Relaxed structures from a DFT study of C at the Σ3 (112)[1-10] symmetric tilt grain boundary in bcc Mo

They can include metastable forms and reference structures, such as a clean host or a free molecule. Learned potentials proposed many of the starting structures, and made any amorphous part.

A periodic cell (CMo120), relaxed in r2SCAN with the first 18 atoms held:
121
Lattice="8.9117 0 0 4.4559 8.186 0 0 0 25.8702" pbc="T T T"
Mo 2.228 0.467 0
Mo 6.684 0.467 0
Mo 2.228 3.196 0
Mo 6.684 3.196 0
Mo 6.684 5.924 0
Mo 11.14 5.924 0
Mo 4.456 2.271 1.358
Mo 8.912 2.271 1.358
Mo 4.456 5 1.358
Mo 8.912 5 1.358
Mo 4.456 7.728 1.358
Mo 8.912 7.728 1.358
Mo 4.456 2.271 24.513
Mo 8.912 2.271 24.513
Mo 4.456 5 24.513
Mo 8.912 5 24.513
Mo 4.456 7.728 24.513
Mo 8.912 7.728 24.513
Mo 2.228 1.371 2.606
Mo 6.683 1.371 2.606
Mo 6.682 4.1 2.605
Mo 11.139 4.1 2.605
Mo 6.682 6.829 2.606
Mo 11.139 6.829 2.606
Mo 4.453 0.447 3.887
Mo 8.909 0.448 3.891
Mo 4.454 3.175 3.892
Mo 8.909 3.175 3.887
Mo 4.453 5.903 3.89
Mo 8.909 5.902 3.89
Mo 2.224 2.268 5.167
Mo 6.679 2.268 5.168
Mo 6.68 4.998 5.167
Mo 11.135 4.998 5.166
Mo 6.68 7.727 5.167
Mo 11.136 7.726 5.167
Mo 8.908 1.362 6.447
Mo 8.908 6.824 6.449
Mo 4.452 1.363 6.458
Mo 4.452 4.091 6.455
Mo 8.908 4.089 6.452
Mo 4.452 6.819 6.452
Mo 2.226 0.452 7.739
Mo 6.679 0.452 7.739
Mo 2.226 3.184 7.74
Mo 6.679 3.185 7.739
Mo 6.681 5.91 7.738
Mo 11.135 5.909 7.739
Mo 4.451 2.276 9.028
Mo 8.908 2.267 9.016
Mo 4.451 5.003 9.024
Mo 8.906 5.023 8.995
Mo 4.452 7.716 8.996
Mo 8.908 7.742 9.023
Mo 2.227 1.354 10.3
Mo 6.674 1.354 10.299
Mo 2.233 4.089 10.302
Mo 6.666 4.09 10.302
Mo 6.675 6.808 10.315
Mo 11.136 6.807 10.316
Mo 8.904 0.416 11.517
Mo 8.905 3.321 11.458
Mo 4.449 0.467 11.578
Mo 4.45 3.172 11.588
Mo 4.449 5.885 11.576
Mo 8.905 5.96 11.561
C 8.903 1.912 12.937
Mo 2.169 2.178 12.938
Mo 6.728 2.177 12.939
Mo 6.685 4.967 12.939
Mo 11.125 4.965 12.939
Mo 6.691 7.648 12.94
Mo 11.115 7.648 12.939
Mo 4.448 0.456 14.295
Mo 4.449 3.161 14.283
Mo 4.448 5.876 14.296
Mo 8.904 5.951 14.312
Mo 8.904 0.407 14.352
Mo 8.904 3.315 14.42
Mo 2.226 1.349 15.573
Mo 6.673 1.349 15.574
Mo 2.234 4.084 15.572
Mo 6.665 4.084 15.572
Mo 6.674 6.802 15.559
Mo 11.136 6.802 15.559
Mo 4.45 2.269 16.844
Mo 4.451 4.997 16.849
Mo 8.907 2.26 16.858
Mo 8.906 5.018 16.879
Mo 4.451 7.711 16.876
Mo 8.907 7.737 16.851
Mo 2.224 0.446 18.134
Mo 6.678 0.447 18.133
Mo 2.225 3.178 18.133
Mo 6.678 3.179 18.133
Mo 6.68 5.905 18.134
Mo 11.134 5.904 18.134
Mo 4.453 1.359 19.414
Mo 8.908 1.358 19.426
Mo 4.451 4.087 19.417
Mo 8.908 4.085 19.42
Mo 4.452 6.815 19.42
Mo 8.908 6.82 19.423
Mo 2.224 2.266 20.706
Mo 6.679 2.266 20.705
Mo 6.68 4.996 20.706
Mo 11.136 4.996 20.707
Mo 6.681 7.724 20.705
Mo 11.137 7.724 20.706
Mo 4.453 0.444 21.984
Mo 8.909 0.445 21.98
Mo 4.454 3.172 21.979
Mo 8.909 3.174 21.984
Mo 4.453 5.9 21.981
Mo 8.909 5.9 21.981
Mo 2.228 1.369 23.265
Mo 6.682 1.369 23.266
Mo 6.682 4.098 23.267
Mo 11.139 4.097 23.267
Mo 6.683 6.827 23.266
Mo 11.139 6.827 23.266

A periodic cell (CMo120), relaxed in r2SCAN with the first 18 atoms held:
121
Lattice="8.9117 0 0 4.4559 8.186 0 0 0 25.8702" pbc="T T T"
Mo 2.228 0.467 0
Mo 6.684 0.467 0
Mo 2.228 3.196 0
Mo 6.684 3.196 0
Mo 6.684 5.924 0
Mo 11.14 5.924 0
Mo 4.456 2.271 1.358
Mo 8.912 2.271 1.358
Mo 4.456 5 1.358
Mo 8.912 5 1.358
Mo 4.456 7.728 1.358
Mo 8.912 7.728 1.358
Mo 4.456 2.271 24.513
Mo 8.912 2.271 24.513
Mo 4.456 5 24.513
Mo 8.912 5 24.513
Mo 4.456 7.728 24.513
Mo 8.912 7.728 24.513
Mo 2.227 1.351 2.603
Mo 6.683 1.351 2.603
Mo 2.227 4.078 2.604
Mo 6.683 4.08 2.603
Mo 6.683 6.808 2.602
Mo 11.138 6.807 2.602
Mo 4.452 0.408 3.885
Mo 8.909 0.407 3.885
Mo 4.452 3.137 3.885
Mo 8.91 3.137 3.885
Mo 4.453 5.866 3.886
Mo 8.909 5.865 3.886
Mo 2.223 2.215 5.161
Mo 6.679 2.216 5.157
Mo 6.679 4.944 5.158
Mo 11.136 4.944 5.161
Mo 6.68 7.672 5.16
Mo 11.136 7.671 5.157
Mo 4.45 1.289 6.447
Mo 8.91 1.289 6.447
Mo 4.451 4.019 6.45
Mo 8.908 4.019 6.449
Mo 8.907 6.744 6.449
Mo 4.452 6.744 6.45
Mo 2.223 0.363 7.733
Mo 6.68 0.362 7.718
Mo 2.224 3.097 7.732
Mo 6.68 3.099 7.721
Mo 6.68 5.822 7.732
Mo 11.135 5.823 7.732
Mo 4.444 2.169 9.002
Mo 8.912 2.17 9.002
Mo 4.452 4.896 9.02
Mo 8.904 4.896 9.02
Mo 4.46 7.615 9.009
Mo 8.897 7.616 9.009
Mo 6.678 1.212 10.215
Mo 2.222 1.244 10.292
Mo 2.221 3.979 10.298
Mo 6.677 3.962 10.285
Mo 6.677 6.683 10.296
Mo 11.133 6.686 10.294
Mo 4.428 0.296 11.537
Mo 8.925 0.296 11.536
Mo 4.441 3.038 11.55
Mo 8.912 3.039 11.55
Mo 4.461 5.775 11.589
Mo 8.893 5.774 11.588
Mo 6.675 2.008 12.648
Mo 2.219 2.214 12.889
Mo 6.675 4.934 12.927
Mo 11.13 4.904 12.918
Mo 11.131 7.589 12.892
Mo 6.675 7.689 12.9
C 6.677 3.205 14.212
Mo 4.447 0.548 14.253
Mo 8.905 0.547 14.252
Mo 4.506 3.292 14.276
Mo 8.847 3.291 14.275
Mo 4.452 6.022 14.311
Mo 8.9 6.02 14.311
Mo 2.222 1.464 15.518
Mo 6.678 1.463 15.506
Mo 11.134 4.16 15.535
Mo 11.133 6.892 15.528
Mo 6.678 6.968 15.552
Mo 6.678 4.375 15.805
Mo 4.451 2.377 16.841
Mo 8.906 2.377 16.841
Mo 4.442 7.846 16.825
Mo 8.917 7.846 16.825
Mo 4.413 5.118 16.863
Mo 8.944 5.117 16.863
Mo 2.224 0.548 18.114
Mo 6.679 0.528 18.113
Mo 2.223 3.257 18.114
Mo 11.135 5.997 18.121
Mo 6.68 3.246 18.163
Mo 6.679 6.038 18.175
Mo 4.449 1.426 19.413
Mo 8.911 1.426 19.413
Mo 4.447 4.161 19.42
Mo 8.912 4.162 19.42
Mo 4.448 6.893 19.415
Mo 8.912 6.893 19.415
Mo 2.224 2.321 20.695
Mo 6.681 2.314 20.704
Mo 11.136 5.05 20.7
Mo 6.68 5.05 20.709
Mo 6.68 7.788 20.712
Mo 11.136 7.779 20.703
Mo 4.454 0.482 21.977
Mo 8.909 0.482 21.977
Mo 4.453 3.209 21.979
Mo 8.909 3.209 21.979
Mo 4.453 5.94 21.98
Mo 8.91 5.94 21.98
Mo 2.227 1.392 23.267
Mo 6.683 1.393 23.267
Mo 6.683 4.119 23.266
Mo 11.138 4.119 23.262
Mo 6.683 6.847 23.265
Mo 11.139 6.848 23.262

A periodic cell (CMo120), relaxed in r2SCAN with the first 18 atoms held:
121
Lattice="8.9117 0 0 4.4559 8.186 0 0 0 25.8702" pbc="T T T"
Mo 2.228 0.467 0
Mo 6.684 0.467 0
Mo 2.228 3.196 0
Mo 6.684 3.196 0
Mo 6.684 5.924 0
Mo 11.14 5.924 0
Mo 4.456 2.271 1.358
Mo 8.912 2.271 1.358
Mo 4.456 5 1.358
Mo 8.912 5 1.358
Mo 4.456 7.728 1.358
Mo 8.912 7.728 1.358
Mo 4.456 2.271 24.513
Mo 8.912 2.271 24.513
Mo 4.456 5 24.513
Mo 8.912 5 24.513
Mo 4.456 7.728 24.513
Mo 8.912 7.728 24.513
Mo 2.222 1.368 2.607
Mo 6.678 1.368 2.607
Mo 6.678 4.097 2.607
Mo 11.133 4.096 2.608
Mo 6.678 6.824 2.607
Mo 11.134 6.825 2.607
Mo 4.444 0.438 3.892
Mo 8.9 0.439 3.89
Mo 4.444 3.167 3.891
Mo 8.899 3.167 3.892
Mo 4.443 5.896 3.891
Mo 8.9 5.896 3.891
Mo 2.21 2.259 5.17
Mo 6.666 2.259 5.168
Mo 6.665 4.988 5.168
Mo 11.123 4.987 5.168
Mo 6.666 7.717 5.168
Mo 11.121 7.717 5.168
Mo 4.433 1.348 6.457
Mo 8.891 1.35 6.458
Mo 4.433 4.078 6.458
Mo 8.889 4.078 6.458
Mo 4.433 6.806 6.456
Mo 8.89 6.803 6.462
Mo 2.202 0.439 7.747
Mo 6.657 0.44 7.739
Mo 2.199 3.168 7.746
Mo 6.657 3.168 7.743
Mo 6.658 5.896 7.74
Mo 11.11 5.894 7.742
Mo 4.421 2.259 9.021
Mo 8.879 2.258 9.022
Mo 4.425 4.986 9.021
Mo 8.877 4.981 9.033
Mo 4.425 7.704 9.012
Mo 8.877 7.711 9.025
Mo 2.201 1.332 10.306
Mo 6.636 1.337 10.292
Mo 6.65 4.07 10.303
Mo 11.098 4.063 10.308
Mo 6.648 6.787 10.321
Mo 11.094 6.786 10.296
Mo 8.863 0.409 11.49
Mo 4.395 0.426 11.568
Mo 8.869 3.128 11.594
Mo 4.419 3.173 11.565
Mo 4.425 5.877 11.582
Mo 8.864 5.885 11.574
Mo 2.21 2.283 12.898
Mo 6.569 2.274 12.859
Mo 6.66 4.974 12.922
Mo 11.118 5.006 12.91
Mo 11.057 7.7 12.887
Mo 6.62 7.719 12.969
Mo 8.654 0.857 14.033
Mo 4.435 0.495 14.288
Mo 4.406 3.223 14.286
Mo 8.904 3.371 14.306
Mo 4.462 6.01 14.302
Mo 8.953 5.972 14.294
C 5.49 7.809 14.834
Mo 2.191 1.361 15.52
Mo 6.661 4.096 15.55
Mo 11.149 6.881 15.532
Mo 6.631 1.421 15.569
Mo 2.257 4.135 15.551
Mo 6.895 6.689 15.672
Mo 4.448 2.306 16.843
Mo 8.907 2.326 16.821
Mo 4.473 5.031 16.845
Mo 4.476 7.778 16.781
Mo 8.983 5.02 16.879
Mo 8.952 7.774 16.874
Mo 2.245 0.466 18.123
Mo 6.698 0.482 18.126
Mo 2.249 3.188 18.109
Mo 6.698 3.203 18.132
Mo 11.174 5.939 18.119
Mo 6.702 5.91 18.169
Mo 4.468 1.383 19.419
Mo 8.926 1.371 19.397
Mo 4.463 4.102 19.415
Mo 8.934 4.097 19.416
Mo 4.468 6.838 19.411
Mo 8.934 6.834 19.426
Mo 2.239 2.274 20.697
Mo 6.694 2.279 20.701
Mo 6.693 5.007 20.71
Mo 11.153 5.007 20.695
Mo 6.692 7.739 20.704
Mo 11.154 7.737 20.699
Mo 4.464 0.453 21.98
Mo 8.918 0.453 21.975
Mo 4.461 3.182 21.979
Mo 8.92 3.178 21.977
Mo 4.463 5.908 21.98
Mo 8.92 5.908 21.98
Mo 2.231 1.375 23.264
Mo 6.689 1.373 23.264
Mo 6.69 4.102 23.264
Mo 11.143 4.101 23.263
Mo 6.687 6.833 23.263
Mo 11.145 6.83 23.262

A periodic cell (CMo120), relaxed in r2SCAN with the first 18 atoms held:
121
Lattice="8.9117 0 0 4.4559 8.186 0 0 0 25.8702" pbc="T T T"
Mo 2.228 0.467 0
Mo 6.684 0.467 0
Mo 2.228 3.196 0
Mo 6.684 3.196 0
Mo 6.684 5.924 0
Mo 11.14 5.924 0
Mo 4.456 2.271 1.358
Mo 8.912 2.271 1.358
Mo 4.456 5 1.358
Mo 8.912 5 1.358
Mo 4.456 7.728 1.358
Mo 8.912 7.728 1.358
Mo 4.456 2.271 24.513
Mo 8.912 2.271 24.513
Mo 4.456 5 24.513
Mo 8.912 5 24.513
Mo 4.456 7.728 24.513
Mo 8.912 7.728 24.513
Mo 2.233 1.387 2.608
Mo 6.689 1.388 2.608
Mo 6.689 4.116 2.608
Mo 11.145 4.116 2.608
Mo 6.689 6.845 2.608
Mo 11.145 6.845 2.608
Mo 4.466 0.476 3.893
Mo 8.921 0.474 3.894
Mo 4.466 3.204 3.895
Mo 8.922 3.204 3.893
Mo 4.465 5.933 3.893
Mo 8.922 5.933 3.893
Mo 2.242 2.311 5.172
Mo 6.698 2.31 5.173
Mo 6.698 5.038 5.172
Mo 11.154 5.039 5.173
Mo 6.698 7.77 5.171
Mo 11.154 7.768 5.173
Mo 4.478 1.42 6.46
Mo 8.931 1.418 6.457
Mo 4.476 4.147 6.459
Mo 8.932 4.145 6.456
Mo 4.477 6.874 6.46
Mo 8.932 6.878 6.457
Mo 2.256 0.529 7.744
Mo 6.707 3.247 7.749
Mo 6.711 5.983 7.741
Mo 11.166 5.979 7.748
Mo 6.71 0.522 7.752
Mo 2.256 3.252 7.753
Mo 4.487 2.365 9.039
Mo 8.942 2.354 9.028
Mo 4.484 5.087 9.035
Mo 8.949 5.089 9.011
Mo 4.485 7.822 9.024
Mo 8.943 7.828 9.024
Mo 6.699 1.447 10.34
Mo 2.266 1.45 10.318
Mo 2.271 4.166 10.325
Mo 6.731 4.179 10.274
Mo 6.721 6.924 10.284
Mo 11.167 6.899 10.318
Mo 8.927 3.278 11.55
Mo 4.478 6.059 11.545
Mo 9.011 6.057 11.542
Mo 4.476 0.582 11.583
Mo 8.923 0.562 11.564
Mo 4.496 3.337 11.627
Mo 6.916 5.151 12.757
Mo 2.174 2.272 12.932
Mo 6.687 7.773 12.931
Mo 6.682 2.253 12.978
Mo 11.136 4.982 12.961
Mo 11.172 7.685 12.963
C 5.546 3.997 13.554
Mo 4.438 0.33 14.295
Mo 8.884 0.382 14.288
Mo 8.898 3.118 14.281
Mo 4.464 5.783 14.268
Mo 8.925 5.855 14.317
Mo 4.205 2.901 14.459
Mo 6.637 4.008 15.501
Mo 2.132 1.244 15.595
Mo 6.649 1.273 15.577
Mo 11.07 4.023 15.604
Mo 6.662 6.745 15.551
Mo 11.13 6.746 15.569
Mo 8.856 2.213 16.846
Mo 4.417 7.644 16.836
Mo 4.423 2.173 16.919
Mo 4.416 4.918 16.852
Mo 8.88 4.936 16.855
Mo 8.875 7.655 16.864
Mo 2.185 0.38 18.134
Mo 6.662 0.383 18.136
Mo 2.189 3.112 18.146
Mo 6.655 3.119 18.134
Mo 6.651 5.835 18.11
Mo 11.109 5.852 18.139
Mo 4.431 1.303 19.433
Mo 8.882 1.305 19.412
Mo 4.43 4.04 19.421
Mo 8.882 4.039 19.415
Mo 4.43 6.76 19.412
Mo 8.883 6.764 19.419
Mo 2.206 2.228 20.71
Mo 6.664 2.228 20.708
Mo 6.663 4.957 20.706
Mo 11.118 4.957 20.708
Mo 6.662 7.68 20.704
Mo 11.121 7.685 20.709
Mo 4.441 0.416 21.983
Mo 8.899 0.416 21.981
Mo 4.442 3.147 21.984
Mo 8.896 3.145 21.981
Mo 4.441 5.873 21.984
Mo 8.898 5.873 21.983
Mo 2.22 1.354 23.265
Mo 6.677 1.355 23.266
Mo 6.677 4.084 23.265
Mo 11.132 4.083 23.267
Mo 6.677 6.812 23.264
Mo 11.133 6.811 23.265

A periodic cell (CMo120), relaxed in r2SCAN with the first 18 atoms held:
121
Lattice="8.9117 0 0 4.4559 8.186 0 0 0 25.8702" pbc="T T T"
Mo 2.228 0.467 0
Mo 6.684 0.467 0
Mo 2.228 3.196 0
Mo 6.684 3.196 0
Mo 6.684 5.924 0
Mo 11.14 5.924 0
Mo 4.456 2.271 1.358
Mo 8.912 2.271 1.358
Mo 4.456 5 1.358
Mo 8.912 5 1.358
Mo 4.456 7.728 1.358
Mo 8.912 7.728 1.358
Mo 4.456 2.271 24.513
Mo 8.912 2.271 24.513
Mo 4.456 5 24.513
Mo 8.912 5 24.513
Mo 4.456 7.728 24.513
Mo 8.912 7.728 24.513
Mo 2.227 1.373 2.605
Mo 6.682 1.373 2.605
Mo 6.682 4.104 2.603
Mo 11.139 4.104 2.603
Mo 6.682 6.831 2.607
Mo 11.138 6.832 2.608
Mo 8.909 0.444 3.885
Mo 4.453 0.452 3.895
Mo 4.452 3.179 3.888
Mo 8.909 3.181 3.882
Mo 4.452 5.909 3.887
Mo 8.909 5.918 3.877
Mo 2.225 2.278 5.16
Mo 6.678 2.278 5.16
Mo 6.674 5.011 5.165
Mo 11.141 5.011 5.166
Mo 6.681 7.728 5.169
Mo 11.134 7.727 5.169
Mo 8.908 1.355 6.418
Mo 8.907 4.149 6.404
Mo 4.452 1.362 6.458
Mo 4.453 4.1 6.457
Mo 4.452 6.824 6.468
Mo 8.908 6.837 6.464
Mo 2.224 0.46 7.749
Mo 6.68 0.461 7.748
Mo 2.252 3.201 7.721
Mo 6.652 3.202 7.722
Mo 6.672 5.931 7.76
Mo 11.145 5.93 7.76
Mo 8.908 2.445 8.781
Mo 4.451 2.258 9.026
Mo 4.451 4.987 9.037
Mo 8.906 5.053 9.031
Mo 4.451 7.752 9.079
Mo 8.907 7.751 9.052
Mo 2.155 1.319 10.349
Mo 2.216 4.054 10.309
Mo 6.683 4.054 10.309
Mo 6.743 1.318 10.35
C 8.905 1.31 10.405
Mo 6.68 6.768 10.356
Mo 11.131 6.767 10.355
Mo 4.448 0.434 11.575
Mo 4.449 3.087 11.555
Mo 8.903 3.129 11.553
Mo 4.448 5.76 11.598
Mo 8.904 5.881 11.579
Mo 8.904 0.101 11.964
Mo 2.228 2.213 12.978
Mo 6.666 2.213 12.977
Mo 6.696 4.909 12.951
Mo 11.109 4.911 12.951
Mo 6.75 7.636 12.995
Mo 11.056 7.636 12.993
Mo 4.447 0.419 14.324
Mo 8.904 3.142 14.316
Mo 4.447 3.166 14.286
Mo 8.904 5.845 14.323
Mo 4.448 5.917 14.295
Mo 8.905 0.452 14.468
Mo 2.247 1.335 15.592
Mo 6.651 1.335 15.591
Mo 2.228 4.058 15.569
Mo 6.671 4.057 15.569
Mo 6.679 6.779 15.582
Mo 11.13 6.78 15.581
Mo 4.451 4.983 16.846
Mo 4.45 2.26 16.855
Mo 8.906 2.271 16.884
Mo 8.907 4.976 16.856
Mo 4.45 7.706 16.888
Mo 8.907 7.702 16.862
Mo 2.228 0.436 18.143
Mo 6.676 0.436 18.143
Mo 2.226 3.166 18.138
Mo 6.677 3.165 18.138
Mo 6.681 5.89 18.139
Mo 11.134 5.889 18.14
Mo 4.452 1.346 19.423
Mo 8.909 1.349 19.428
Mo 4.453 4.075 19.422
Mo 8.908 4.078 19.429
Mo 4.452 6.801 19.427
Mo 8.908 6.8 19.422
Mo 2.225 2.259 20.71
Mo 6.68 2.259 20.71
Mo 6.681 4.986 20.71
Mo 11.137 4.986 20.71
Mo 6.68 7.715 20.711
Mo 11.136 7.715 20.711
Mo 4.454 0.437 21.983
Mo 8.91 0.438 21.987
Mo 4.454 3.166 21.983
Mo 8.909 3.166 21.985
Mo 4.454 5.895 21.984
Mo 8.909 5.896 21.985
Mo 2.228 1.366 23.269
Mo 6.683 1.366 23.268
Mo 6.683 4.095 23.267
Mo 11.139 4.094 23.268
Mo 6.683 6.823 23.269
Mo 11.14 6.823 23.269

A periodic cell (CMo120), relaxed in r2SCAN with the first 18 atoms held:
121
Lattice="8.9117 0 0 4.4559 8.186 0 0 0 25.8702" pbc="T T T"
Mo 2.228 0.467 0
Mo 6.684 0.467 0
Mo 2.228 3.196 0
Mo 6.684 3.196 0
Mo 6.684 5.924 0
Mo 11.14 5.924 0
Mo 4.456 2.271 1.358
Mo 8.912 2.271 1.358
Mo 4.456 5 1.358
Mo 8.912 5 1.358
Mo 4.456 7.728 1.358
Mo 8.912 7.728 1.358
Mo 4.456 2.271 24.513
Mo 8.912 2.271 24.513
Mo 4.456 5 24.513
Mo 8.912 5 24.513
Mo 4.456 7.728 24.513
Mo 8.912 7.728 24.513
Mo 2.226 1.369 2.6
Mo 6.682 1.373 2.612
Mo 6.682 4.103 2.607
Mo 11.139 4.107 2.596
Mo 6.682 6.833 2.606
Mo 11.139 6.842 2.593
Mo 4.457 0.445 3.892
Mo 8.906 0.445 3.892
Mo 4.457 3.18 3.884
Mo 8.905 3.181 3.884
Mo 4.458 5.914 3.889
Mo 8.903 5.914 3.889
Mo 2.225 2.257 5.123
Mo 11.135 5.051 5.112
Mo 6.68 2.266 5.174
Mo 6.68 5.003 5.173
Mo 6.68 7.726 5.177
Mo 11.136 7.74 5.178
Mo 4.489 4.109 6.436
Mo 8.871 4.109 6.437
Mo 4.454 1.366 6.459
Mo 8.905 1.366 6.459
Mo 4.464 6.836 6.476
Mo 8.898 6.836 6.476
Mo 2.225 3.37 7.488
Mo 2.225 0.466 7.801
Mo 6.681 0.463 7.781
Mo 6.68 3.16 7.767
Mo 6.679 5.894 7.77
Mo 11.135 5.957 7.756
Mo 4.451 4.977 9.031
Mo 8.907 4.977 9.031
C 2.222 2.22 9.073
Mo 4.402 2.242 9.061
Mo 8.956 2.242 9.062
Mo 4.446 7.691 9.079
Mo 8.911 7.691 9.079
Mo 6.677 1.312 10.342
Mo 2.221 4.005 10.316
Mo 6.677 4.002 10.328
Mo 11.134 6.755 10.337
Mo 6.678 6.694 10.355
Mo 2.221 1.089 10.669
Mo 4.5 0.356 11.646
Mo 8.852 0.356 11.647
Mo 4.452 3.11 11.621
Mo 8.9 3.11 11.621
Mo 4.441 5.822 11.605
Mo 8.911 5.822 11.605
Mo 2.218 2.229 13.027
Mo 6.674 2.209 12.973
Mo 6.674 4.923 12.964
Mo 11.131 4.938 12.969
Mo 6.675 7.624 13.046
Mo 11.13 7.658 12.97
Mo 4.439 0.419 14.34
Mo 8.911 0.419 14.34
Mo 4.451 3.153 14.334
Mo 8.899 3.154 14.334
Mo 4.438 5.874 14.326
Mo 8.912 5.873 14.327
Mo 2.22 1.328 15.605
Mo 6.677 1.322 15.578
Mo 2.22 4.057 15.588
Mo 6.676 4.053 15.576
Mo 6.677 6.775 15.577
Mo 11.132 6.783 15.581
Mo 4.452 2.256 16.866
Mo 8.904 2.256 16.866
Mo 4.449 4.982 16.863
Mo 8.907 4.982 16.863
Mo 4.449 7.709 16.865
Mo 8.907 7.709 16.865
Mo 2.224 0.431 18.14
Mo 6.679 0.434 18.14
Mo 2.223 3.165 18.144
Mo 6.679 3.163 18.137
Mo 6.679 5.889 18.138
Mo 11.135 5.892 18.139
Mo 4.452 1.345 19.426
Mo 8.907 1.345 19.425
Mo 4.452 4.074 19.426
Mo 8.908 4.074 19.426
Mo 4.451 6.802 19.426
Mo 8.909 6.803 19.426
Mo 2.224 2.256 20.711
Mo 6.68 2.257 20.711
Mo 6.68 4.986 20.71
Mo 11.136 4.986 20.712
Mo 6.68 7.714 20.711
Mo 11.136 7.714 20.711
Mo 4.453 0.437 21.985
Mo 8.909 0.438 21.985
Mo 4.453 3.166 21.986
Mo 8.909 3.166 21.986
Mo 4.453 5.894 21.985
Mo 8.909 5.894 21.985
Mo 2.227 1.365 23.268
Mo 6.683 1.366 23.268
Mo 6.683 4.094 23.269
Mo 11.139 4.095 23.268
Mo 6.683 6.823 23.268
Mo 11.139 6.823 23.267

A periodic cell (CMo120), relaxed in r2SCAN with the first 18 atoms held:
121
Lattice="8.9117 0 0 4.4559 8.186 0 0 0 25.8702" pbc="T T T"
Mo 2.228 0.467 0
Mo 6.684 0.467 0
Mo 2.228 3.196 0
Mo 6.684 3.196 0
Mo 6.684 5.924 0
Mo 11.14 5.924 0
Mo 4.456 2.271 1.358
Mo 8.912 2.271 1.358
Mo 4.456 5 1.358
Mo 8.912 5 1.358
Mo 4.456 7.728 1.358
Mo 8.912 7.728 1.358
Mo 4.456 2.271 24.513
Mo 8.912 2.271 24.513
Mo 4.456 5 24.513
Mo 8.912 5 24.513
Mo 4.456 7.728 24.513
Mo 8.912 7.728 24.513
Mo 2.232 1.374 2.606
Mo 6.687 1.374 2.606
Mo 6.688 4.102 2.606
Mo 11.143 4.103 2.607
Mo 6.688 6.831 2.606
Mo 11.144 6.831 2.606
Mo 4.463 0.449 3.89
Mo 8.919 0.45 3.89
Mo 4.463 3.178 3.891
Mo 8.919 3.178 3.89
Mo 4.463 5.907 3.889
Mo 8.919 5.907 3.891
Mo 2.237 2.276 5.168
Mo 6.694 2.276 5.167
Mo 6.694 5.005 5.167
Mo 11.149 5.004 5.167
Mo 6.693 7.733 5.167
Mo 11.149 7.732 5.168
Mo 4.469 1.369 6.457
Mo 8.926 1.372 6.455
Mo 4.47 4.1 6.455
Mo 8.926 4.1 6.458
Mo 4.471 6.828 6.456
Mo 8.926 6.827 6.457
Mo 2.247 0.466 7.742
Mo 6.703 0.468 7.739
Mo 2.246 3.195 7.744
Mo 6.702 3.195 7.741
Mo 6.704 5.924 7.742
Mo 11.158 5.922 7.743
Mo 4.476 2.294 9.017
Mo 8.935 2.289 9.024
Mo 4.478 5.017 9.018
Mo 8.932 5.013 9.026
Mo 4.479 7.749 9.013
Mo 8.932 7.745 9.025
Mo 2.253 1.369 10.307
Mo 6.709 1.376 10.295
Mo 2.25 4.099 10.315
Mo 6.711 4.095 10.302
Mo 6.716 6.821 10.303
Mo 11.161 6.826 10.287
Mo 4.473 0.484 11.544
Mo 4.487 5.928 11.534
Mo 8.949 0.455 11.553
Mo 4.484 3.2 11.563
Mo 8.939 3.189 11.576
Mo 8.938 5.919 11.585
Mo 2.265 2.298 12.923
Mo 6.705 2.287 12.9
Mo 6.711 5.005 12.911
Mo 11.174 5.016 12.9
Mo 6.738 7.727 12.924
Mo 11.155 7.756 12.851
Mo 9.003 0.568 14.232
Mo 4.533 5.932 14.229
Mo 4.489 0.494 14.259
Mo 4.457 3.208 14.274
Mo 8.926 3.214 14.29
Mo 8.956 5.968 14.325
Mo 11.421 7.043 15.362
Mo 2.265 1.374 15.549
Mo 6.692 1.428 15.535
Mo 6.65 4.091 15.525
Mo 11.123 4.152 15.54
Mo 6.697 6.831 15.539
C 10.045 5.938 16.191
Mo 8.919 2.249 16.831
Mo 4.435 2.297 16.824
Mo 4.461 5.028 16.822
Mo 8.94 7.708 16.822
Mo 4.513 7.764 16.844
Mo 8.663 4.822 16.991
Mo 2.235 0.459 18.123
Mo 6.69 0.47 18.105
Mo 2.212 3.176 18.13
Mo 11.116 5.915 18.074
Mo 6.606 3.142 18.154
Mo 6.632 5.921 18.153
Mo 4.432 1.341 19.4
Mo 8.895 1.355 19.425
Mo 4.422 4.092 19.408
Mo 4.438 6.822 19.416
Mo 8.891 6.806 19.423
Mo 8.889 4.059 19.466
Mo 2.22 2.26 20.706
Mo 6.659 2.256 20.706
Mo 6.66 4.988 20.714
Mo 11.125 4.993 20.706
Mo 6.67 7.726 20.708
Mo 11.124 7.711 20.686
Mo 4.446 0.437 21.978
Mo 8.902 0.44 21.98
Mo 4.441 3.167 21.976
Mo 8.903 3.167 21.992
Mo 4.443 5.901 21.978
Mo 8.901 5.9 21.985
Mo 2.224 1.368 23.267
Mo 6.678 1.363 23.262
Mo 6.676 4.095 23.268
Mo 11.136 4.096 23.267
Mo 6.678 6.826 23.265
Mo 11.135 6.825 23.262
